Relaxed structures: 6H SiC(0001)B on P63/mmc MoTe2(0001)

4 cells of SiC(0001)B on 3 of MoTe2(0001), with [2-1-10] along [1-100]; the film is strained by −0.1% and −0.1% in the plane and +0.1% along its normal. The learned potential PET-MAD placed the film on the substrate, for up to three pairs of terminations. DFT then relaxed up to 6 Å on each side of the interface, with the rest of the substrate held and the rest of the film rigid, and the same atoms of each slab alone.

The strained slab of 6H SiC(0001)B alone (36 C and 36 Si atoms), relaxed in r2SCAN+rVV10:
72
Lattice="0 6.1415 0 -5.3187 -3.0708 0 0 0 34.56" pbc="T T F"
Si -5.269 -0.953 6.654
C -3.598 -0.954 7.538
C -0.785 0.67 7.538
C -0.785 3.564 7.538
C -3.496 2.117 7.617
Si -1.723 -0.954 7.914
Si -4.327 0.677 8.237
Si -1.833 2.117 8.237
Si -4.327 3.557 8.237
C -1.723 -0.954 9.942
C -4.387 -2.481 10.105
C -4.387 0.573 10.105
C -1.714 2.117 10.105
Si -5.269 -0.954 10.71
Si -2.602 0.569 10.682
Si -5.284 2.117 10.682
Si -2.602 3.665 10.682
C -5.269 -0.954 12.586
C -2.609 0.582 12.586
C -5.269 2.117 12.586
C -2.609 3.653 12.586
Si -4.383 -2.489 13.212
Si -1.723 -0.954 13.212
Si -4.383 0.582 13.212
Si -1.723 2.117 13.212
C -4.383 -2.49 15.099
C -1.724 -0.954 15.099
C -4.383 0.581 15.099
C -1.724 2.117 15.099
Si -3.497 -0.954 15.727
Si -0.838 0.581 15.727
Si -3.497 2.116 15.727
Si -0.838 3.652 15.727
C -3.498 -0.954 17.613
C -0.839 0.581 17.613
C -3.498 2.117 17.613
C -0.839 3.652 17.613
Si -5.271 -0.954 18.246
Si -2.612 0.581 18.246
Si -5.271 2.116 18.246
Si -2.612 3.652 18.246
C -5.271 -0.954 20.138
C -2.612 0.582 20.138
C -5.271 2.117 20.138
C -2.612 3.652 20.138
Si -3.498 -0.953 20.764
Si -0.838 0.582 20.764
Si -3.498 2.117 20.764
Si -0.838 3.653 20.764
C -3.496 -0.954 22.651
C -0.837 0.581 22.651
C -3.496 2.117 22.651
C -0.837 3.652 22.651
Si -4.382 -2.489 23.278
Si -1.723 -0.954 23.278
Si -4.382 0.582 23.278
Si -1.723 2.117 23.278
C -4.382 -2.49 25.159
C -1.718 -0.959 25.178
C -4.386 0.581 25.179
C -1.719 2.121 25.177
Si -2.607 0.582 25.713
Si -5.251 -0.981 25.826
Si -5.251 2.144 25.826
Si -2.638 3.652 25.822
C -5.276 -0.938 27.689
C -2.609 0.583 27.717
C -5.277 2.103 27.69
C -2.59 3.653 27.683
Si -4.435 0.582 27.943
Si -1.695 2.165 27.944
Si -1.696 5.142 27.942

The interface (36 C, 12 Mo, 36 Si and 24 Te atoms), relaxed in r2SCAN+rVV10:
108
Lattice="0 6.1415 0 -5.3187 -3.0708 0 0 0 64" pbc="T T F"
Te -3.551 -2.047 7.752
Te -1.778 1.024 7.752
Te -0.005 4.094 7.752
Mo -1.78 -1.023 9.541
Mo -3.553 2.048 9.541
Mo -0.007 2.048 9.541
Te -3.552 -2.047 11.335
Te -1.779 1.024 11.335
Te -0.006 4.094 11.335
Te -1.773 -1.024 14.813
Te -3.546 2.047 14.813
Te 0 2.047 14.813
Mo -3.546 -2.047 16.608
Mo -1.773 1.024 16.608
Mo 0 4.094 16.608
Te -1.773 -1.024 18.404
Te -3.546 2.047 18.404
Te 0 2.047 18.404
Te -3.546 -2.047 21.933
Te -1.773 1.024 21.933
Te 0 4.094 21.933
Mo -1.773 -1.024 23.728
Mo -3.546 2.047 23.728
Mo 0 2.047 23.728
Te -3.546 -2.047 25.523
Te -1.773 1.024 25.523
Te 0 4.094 25.523
Te -5.317 -1.002 28.865
Te -3.546 2.068 28.89
Te -1.771 -1.003 29.095
Mo -3.73 -2.111 30.745
Mo -5.15 0.927 30.747
Mo -1.754 1.249 30.744
Te -1.771 -1 32.285
Te -3.543 2.07 32.614
Te -5.318 -1.003 32.655
Si -1.763 -0.981 34.927
C -2.593 0.459 35.839
C -2.594 3.724 35.84
C -0.102 5.162 35.839
C -5.309 -0.979 35.967
Si -3.536 2.091 36.238
Si -3.622 -0.979 36.574
Si -0.833 0.631 36.573
Si -0.834 3.552 36.574
C -3.535 2.092 38.268
C -3.534 -0.979 38.441
C -0.877 0.555 38.442
C -0.877 3.628 38.442
Si -5.308 -0.979 39.042
Si -2.655 0.566 39.004
Si -5.296 2.092 39.004
Si -2.655 3.617 39.004
C -5.308 -0.979 40.907
C -2.649 0.556 40.907
C -5.308 2.092 40.907
C -2.649 3.627 40.907
Si -4.422 -2.515 41.535
Si -1.763 -0.979 41.535
Si -4.422 0.556 41.535
Si -1.763 2.091 41.535
C -4.423 -2.515 43.421
C -1.764 -0.979 43.421
C -4.423 0.556 43.421
C -1.764 2.091 43.421
Si -3.537 -0.979 44.054
Si -0.877 0.556 44.054
Si -3.537 2.091 44.054
Si -0.877 3.627 44.054
C -3.537 -0.979 45.946
C -0.877 0.557 45.946
C -3.537 2.092 45.946
C -0.877 3.627 45.946
Si -4.423 -2.514 46.572
Si -1.763 -0.978 46.572
Si -4.423 0.557 46.572
Si -1.763 2.092 46.572
C -4.421 -2.514 48.459
C -1.762 -0.979 48.459
C -4.421 0.556 48.459
C -1.762 2.092 48.459
Si -5.307 -0.979 49.086
Si -2.648 0.557 49.086
Si -5.307 2.092 49.086
Si -2.648 3.628 49.086
C -5.307 -0.979 50.972
C -2.647 0.556 50.972
C -5.307 2.091 50.972
C -2.647 3.627 50.972
Si -3.533 -0.979 51.604
Si -0.874 0.557 51.604
Si -3.533 2.092 51.604
Si -0.874 3.627 51.604
C -3.53 -0.98 53.507
C -0.878 0.552 53.508
C -3.534 2.092 53.489
C -0.877 3.629 53.507
Si -5.308 -0.98 54.051
Si -2.645 0.549 54.143
Si -5.315 2.09 54.14
Si -2.644 3.633 54.142
C -2.661 0.574 56.028
C -5.28 2.086 56.021
C -2.662 3.599 56.025
C -5.308 -0.984 56.062
Si -4.399 0.589 56.312
Si -1.805 2.087 56.311
Si -4.399 3.583 56.311

The strained slab of 6H SiC(0001)B alone (36 C and 36 Si atoms), relaxed in r2SCAN+rVV10:
72
Lattice="0 6.1415 0 -5.3187 -3.0708 0 0 0 34.56" pbc="T T F"
Si -1.762 -0.975 6.631
C -2.596 0.471 7.518
C -2.596 3.72 7.518
C -0.092 5.166 7.519
C -5.307 -0.975 7.59
Si -3.534 2.096 7.9
Si -3.646 -0.975 8.22
Si -0.819 0.657 8.22
Si -0.819 3.534 8.22
C -3.534 2.096 9.926
C -3.529 -0.975 10.092
C -0.878 0.555 10.092
C -0.878 3.637 10.092
Si -5.308 -0.975 10.689
Si -2.654 0.57 10.656
Si -5.296 2.096 10.656
Si -2.654 3.621 10.656
C -5.308 -0.975 12.556
C -2.648 0.561 12.556
C -5.308 2.096 12.556
C -2.648 3.632 12.556
Si -4.421 -2.51 13.184
Si -1.762 -0.975 13.184
Si -4.421 0.561 13.184
Si -1.762 2.096 13.184
C -4.423 -2.51 15.07
C -1.763 -0.975 15.07
C -4.423 0.561 15.07
C -1.763 2.096 15.07
Si -3.536 -0.975 15.704
Si -0.877 0.561 15.704
Si -3.536 2.096 15.704
Si -0.877 3.631 15.704
C -3.536 -0.974 17.595
C -0.877 0.561 17.595
C -3.536 2.096 17.595
C -0.877 3.632 17.595
Si -4.422 -2.509 18.221
Si -1.763 -0.974 18.221
Si -4.422 0.562 18.221
Si -1.763 2.097 18.221
C -4.421 -2.51 20.108
C -1.762 -0.975 20.108
C -4.421 0.561 20.108
C -1.762 2.096 20.108
Si -5.307 -0.974 20.735
Si -2.647 0.561 20.735
Si -5.307 2.097 20.735
Si -2.647 3.632 20.735
C -5.306 -0.975 22.621
C -2.647 0.561 22.621
C -5.306 2.096 22.621
C -2.647 3.631 22.621
Si -3.533 -0.974 23.253
Si -0.873 0.561 23.253
Si -3.533 2.097 23.253
Si -0.873 3.632 23.253
C -3.534 2.096 25.139
C -3.53 -0.975 25.157
C -0.877 0.556 25.157
C -0.877 3.634 25.156
Si -5.307 -0.976 25.7
Si -2.644 0.554 25.792
Si -5.314 2.095 25.789
Si -2.644 3.637 25.792
C -5.307 -0.98 27.712
C -2.661 0.579 27.677
C -5.279 2.091 27.67
C -2.661 3.603 27.674
Si -4.398 0.594 27.961
Si -1.805 2.092 27.96
Si -4.399 3.588 27.96

The interface (36 C, 12 Mo, 36 Si and 24 Te atoms), relaxed in r2SCAN+rVV10:
108
Lattice="0 6.1415 0 -5.3187 -3.0708 0 0 0 64" pbc="T T F"
Te -3.551 -2.047 7.447
Te -1.778 1.024 7.447
Te -0.005 4.094 7.447
Mo -1.78 -1.023 9.237
Mo -3.553 2.048 9.237
Mo -0.007 2.048 9.237
Te -3.552 -2.047 11.031
Te -1.779 1.024 11.031
Te -0.006 4.094 11.031
Te -1.773 -1.024 14.508
Te -3.546 2.047 14.508
Te 0 2.047 14.508
Mo -3.546 -2.047 16.304
Mo -1.773 1.024 16.304
Mo 0 4.094 16.304
Te -1.773 -1.024 18.099
Te -3.546 2.047 18.099
Te 0 2.047 18.099
Te -3.546 -2.047 21.628
Te -1.773 1.024 21.628
Te 0 4.094 21.628
Mo -1.773 -1.024 23.424
Mo -3.546 2.047 23.424
Mo 0 2.047 23.424
Te -3.546 -2.047 25.219
Te -1.773 1.024 25.219
Te 0 4.094 25.219
Te -5.309 -1.021 28.72
Te -3.537 2.051 28.738
Te -1.764 5.12 28.727
Mo -3.536 -2.034 30.527
Mo -1.754 1.022 30.524
Mo 0 4.091 30.525
Te -5.309 -1.021 32.319
Te -3.535 2.048 32.284
Te -1.761 5.122 32.313
C -2.639 0.531 35.023
C -5.254 2.047 35.024
C -2.633 3.556 35.027
Si -3.37 -1.028 35.577
Si -0.925 0.384 35.579
Si -3.509 2.044 35.565
Si -0.917 3.704 35.577
C -3.52 -1.03 37.479
C -0.849 0.515 37.479
C -3.511 2.043 37.501
C -0.845 3.571 37.478
Si -5.284 -1.028 38.088
Si -2.632 0.518 38.086
Si -5.271 2.043 38.086
Si -2.63 3.567 38.086
C -5.284 -1.028 39.983
C -2.624 0.505 39.985
C -5.287 2.043 39.986
C -2.623 3.58 39.985
Si -4.398 0.507 40.603
Si -1.738 2.043 40.603
Si -4.398 3.578 40.603
Si -1.738 5.113 40.603
C -4.399 0.507 42.489
C -1.74 2.043 42.489
C -4.399 3.578 42.489
C -1.74 5.113 42.489
Si -3.513 -1.028 43.122
Si -0.853 0.507 43.122
Si -3.513 2.043 43.122
Si -0.853 3.578 43.122
C -3.513 -1.028 45.014
C -0.853 0.508 45.014
C -3.513 2.043 45.014
C -0.853 3.579 45.014
Si -4.398 0.508 45.639
Si -1.739 2.044 45.639
Si -4.398 3.579 45.639
Si -1.739 5.114 45.639
C -4.397 0.507 47.526
C -1.738 2.043 47.526
C -4.397 3.578 47.526
C -1.738 5.114 47.526
Si -5.283 -1.027 48.153
Si -2.624 0.508 48.153
Si -5.283 2.043 48.153
Si -2.624 3.579 48.153
C -5.282 -1.028 50.039
C -2.623 0.507 50.039
C -5.282 2.043 50.039
C -2.623 3.578 50.039
Si -3.509 -1.028 50.671
Si -0.85 0.508 50.671
Si -3.509 2.043 50.671
Si -0.85 3.579 50.671
C -3.519 -1.01 52.564
C -0.85 0.507 52.614
C -3.52 2.025 52.563
C -0.829 3.578 52.565
Si -2.623 3.578 53.05
Si -5.278 -1.022 53.219
Si -2.63 0.507 53.217
Si -5.278 2.037 53.219
C -2.625 3.577 54.831
C -5.275 -1.014 55.19
C -2.64 0.505 55.188
C -5.274 2.028 55.192
Si -1.771 2.1 55.646
Si -4.328 3.578 55.649
Si -1.77 5.053 55.647
Si -4.395 0.507 55.907
C -2.623 3.58 56.537

The strained slab of 6H SiC(0001)B alone (36 C and 36 Si atoms), relaxed in r2SCAN+rVV10:
72
Lattice="0 6.1415 0 -5.3187 -3.0708 0 0 0 34.56" pbc="T T F"
C -2.647 0.547 6.521
C -5.239 2.044 6.523
C -2.647 3.541 6.522
Si -3.274 -1.027 7.047
Si -0.969 0.305 7.047
Si -0.969 3.782 7.046
Si -3.51 2.044 7.073
C -3.527 -1.027 8.945
C -0.841 0.524 8.944
C -0.841 3.564 8.945
C -3.51 2.044 8.998
Si -5.283 -1.027 9.556
Si -2.632 0.524 9.555
Si -5.265 2.044 9.554
Si -2.632 3.564 9.554
C -5.282 -1.027 11.452
C -2.62 0.503 11.456
C -5.288 2.044 11.456
C -2.62 3.585 11.456
Si -4.396 0.509 12.072
Si -1.736 2.044 12.072
Si -4.396 3.58 12.072
Si -1.736 5.115 12.072
C -4.397 0.509 13.958
C -1.737 2.044 13.958
C -4.397 3.58 13.958
C -1.737 5.115 13.958
Si -3.51 -1.027 14.591
Si -0.851 0.509 14.591
Si -3.51 2.044 14.591
Si -0.851 3.58 14.591
C -3.51 -1.026 16.483
C -0.851 0.509 16.483
C -3.51 2.045 16.483
C -0.851 3.58 16.483
Si -4.396 0.51 17.109
Si -1.737 2.045 17.109
Si -4.396 3.581 17.109
Si -1.737 5.116 17.109
C -4.395 0.509 18.995
C -1.736 2.045 18.995
C -4.395 3.58 18.995
C -1.736 5.115 18.995
Si -5.281 -1.026 19.622
Si -2.622 0.51 19.622
Si -5.281 2.045 19.622
Si -2.622 3.58 19.622
C -5.28 -1.026 21.508
C -2.621 0.509 21.508
C -5.28 2.044 21.508
C -2.621 3.58 21.508
Si -3.507 -1.026 22.14
Si -0.847 0.509 22.14
Si -3.507 2.045 22.14
Si -0.847 3.58 22.14
C -3.517 -1.009 24.033
C -3.518 2.027 24.032
C -0.827 3.58 24.034
C -0.848 0.509 24.083
Si -2.621 3.579 24.52
Si -5.276 -1.021 24.688
Si -2.628 0.509 24.686
Si -5.276 2.038 24.688
C -2.623 3.579 26.3
C -5.273 -1.013 26.659
C -2.638 0.507 26.657
C -5.272 2.029 26.661
Si -1.769 2.102 27.115
Si -4.326 3.58 27.118
Si -1.768 5.054 27.116
Si -4.393 0.508 27.376
C -2.621 3.581 28.006
